Relaxed crystal structures

TiNbSi3Sb (Cmcm), relaxed in r2SCAN:
{"group": "Cmcm", "cell": {"a": 3.598, "b": 29.904, "c": 3.609}, "sites": [["Si", "4c", 0, 0.4736, 0.25], ["Ti", "4c", 0, 0.0454, 0.25], ["Si", "4c", 0, 0.6112, 0.25], ["Si", "4c", 0, 0.8889, 0.25], ["Nb", "4c", 0, 0.3227, 0.25], ["Sb", "4c", 0, 0.2178, 0.25]]}

ZrTiSi3Sb (Cmcm), relaxed in r2SCAN:
{"group": "Cmcm", "cell": {"a": 3.634, "b": 31.131, "c": 3.64}, "sites": [["Si", "4c", 0, 0.4746, 0.25], ["Ti", "4c", 0, 0.0436, 0.25], ["Si", "4c", 0, 0.6084, 0.25], ["Si", "4c", 0, 0.8918, 0.25], ["Zr", "4c", 0, 0.3241, 0.25], ["Sb", "4c", 0, 0.22, 0.25]]}

Ti2VSi5Sb (Pmmn), relaxed in r2SCAN:
{"group": "Pmmn", "origin": 2, "cell": {"a": 3.558, "b": 3.537, "c": 21.266}, "sites": [["Si", "2a", 0.25, 0.25, -0.0001], ["Ti", "2b", 0.25, 0.75, 0.0933], ["Si", "2b", 0.25, 0.75, 0.8781], ["Si", "2a", 0.25, 0.25, 0.1963], ["Ti", "2a", 0.25, 0.25, 0.7768], ["Si", "2b", 0.25, 0.75, 0.3164], ["Si", "2b", 0.25, 0.75, 0.6835], ["V", "2a", 0.25, 0.25, 0.4031], ["Sb", "2a", 0.25, 0.25, 0.5453]]}

ZrTiGeSi3 (Pmma), relaxed in LDA:
{"group": "Pmma", "cell": {"a": 3.612, "b": 3.592, "c": 14.025}, "sites": [["Si", "2f", 0.25, 0.5, 0.9435], ["Ti", "2e", 0.25, 0, 0.0943], ["Si", "2f", 0.25, 0.5, 0.2334], ["Si", "2e", 0.25, 0, 0.7674], ["Zr", "2f", 0.25, 0.5, 0.6166], ["Ge", "2e", 0.25, 0, 0.4381]]}

Hf2TiSi5As (Pmmn), relaxed in r2SCAN:
{"group": "Pmmn", "origin": 2, "cell": {"a": 3.588, "b": 3.598, "c": 22.464}, "sites": [["Si", "2a", 0.25, 0.25, 0.0001], ["Hf", "2b", 0.25, 0.75, 0.0946], ["Si", "2b", 0.25, 0.75, 0.8691], ["Si", "2a", 0.25, 0.25, 0.2002], ["Hf", "2a", 0.25, 0.25, 0.7665], ["Si", "2b", 0.25, 0.75, 0.3301], ["Si", "2b", 0.25, 0.75, 0.6704], ["Ti", "2a", 0.25, 0.25, 0.4177], ["As", "2a", 0.25, 0.25, 0.5412]]}

TiNbSi3Sb (Cmcm), relaxed in r2SCAN:
{"group": "Cmcm", "cell": {"a": 3.584, "b": 30.24, "c": 3.608}, "sites": [["Si", "4c", 0, 0.4734, 0.25], ["Nb", "4c", 0, 0.0476, 0.25], ["Si", "4c", 0, 0.6163, 0.25], ["Si", "4c", 0, 0.8835, 0.25], ["Ti", "4c", 0, 0.321, 0.25], ["Sb", "4c", 0, 0.2182, 0.25]]}

TiNbSi3Sb (Pmmn), relaxed in r2SCAN:
{"group": "Pmmn", "origin": 2, "cell": {"a": 3.611, "b": 3.596, "c": 29.926}, "sites": [["Si", "2a", 0.25, 0.25, -0.0001], ["Ti", "2b", 0.25, 0.75, 0.0659], ["Si", "2b", 0.25, 0.75, 0.9145], ["Si", "2a", 0.25, 0.25, 0.1381], ["Ti", "2a", 0.25, 0.25, 0.8428], ["Si", "2b", 0.25, 0.75, 0.2227], ["Si", "2b", 0.25, 0.75, 0.777], ["Nb", "2a", 0.25, 0.25, 0.289], ["Sb", "2a", 0.25, 0.25, 0.6705], ["Sb", "2a", 0.25, 0.25, 0.3937], ["Nb", "2a", 0.25, 0.25, 0.566], ["Si", "2b", 0.25, 0.75, 0.5]]}
